Relaxed surfaces of FePd5 (Cmmm)

Miller indices refer to the conventional cell with roughly a = 3.9 Å, b = 11.6 Å, c = 3.9 Å. A slab's termination, or an adsorbate's site, needn't be the most stable one. Unless it was free, the lattice is the bulk crystal's, which may come from another functional.

A (010) slab (2 Fe and 10 Pd atoms, net moment 10.4 μB), relaxed in r2SCAN:
12
Lattice="3.8757 0 0 0 3.921 0 0 0 23.8007" pbc="T T F"
Pd 1.938 0 7.188
Pd 0 1.96 7.178
Fe 0 0 8.984
Pd 1.938 1.96 9.026
Pd 1.938 0 10.882
Pd 0 1.96 10.912
Pd 0 0 12.918
Pd 1.938 1.96 12.889
Fe 1.938 0 14.817
Pd 0 1.96 14.775
Pd 0 0 16.613
Pd 1.938 1.96 16.623

A (001) slab (3 Fe and 15 Pd atoms, net moment 15.4 μB), relaxed in r2SCAN with the first 6 atoms held:
18
Lattice="3.8757 0 0 -1.9378 5.7546 0 0 0 24.0824" pbc="T T F"
Pd 1.938 0 11.061
Pd 0 1.883 11.061
Pd 1.938 3.872 11.061
Fe 0 0 13.021
Pd 1.938 1.857 13.021
Pd 0 3.897 13.021
Pd 1.938 0 7.174
Pd 0 1.896 7.205
Pd 1.938 3.859 7.205
Fe 0 0 9.028
Pd 1.938 1.862 9.119
Pd 0 3.893 9.119
Pd 1.938 0 14.97
Pd 0 1.907 15.006
Pd 1.938 3.847 15.006
Fe 0 0 16.742
Pd 1.938 1.765 16.994
Pd 0 3.989 16.994

A (151) slab (6 Fe and 30 Pd atoms, net moment 31.2 μB), relaxed in r2SCAN:
36
Lattice="5.5131 0 0 1.2982 8.9778 0 0 0 24.2378" pbc="T T F"
Pd 2.655 8.937 7.235
Pd 5.403 8.933 7.221
Pd 5.473 2.166 7.686
Fe 2.735 2.106 7.9
Pd 1.355 4.37 8.307
Pd 4.066 4.364 8.282
Pd 2.706 6.684 8.836
Pd 5.453 6.701 8.854
Fe 5.509 0.014 9.432
Pd 4.052 8.921 9.508
Pd 1.354 2.245 10.038
Pd 4.127 2.261 10.056
Pd 2.729 4.621 10.716
Pd 5.475 4.611 10.707
Fe 4.091 6.836 11.218
Pd 1.336 6.876 11.183
Pd 1.391 0.149 11.798
Pd 4.154 0.131 11.774
Pd 2.76 2.481 12.44
Pd 5.51 2.5 12.464
Fe 1.358 4.773 13.02
Pd 4.113 4.733 13.055
Pd 2.72 6.987 13.522
Pd 5.487 6.997 13.531
Pd 2.797 0.386 14.2
Pd 5.537 0.37 14.182
Pd 1.397 2.688 14.73
Fe 4.155 2.617 14.806
Pd 2.743 4.924 15.402
Pd 5.509 4.907 15.384
Pd 4.094 7.239 15.931
Pd 1.383 7.244 15.955
Fe 1.416 0.524 16.337
Pd 4.191 0.465 16.552
Pd 2.794 2.671 17.003
Pd 5.559 2.676 17.017
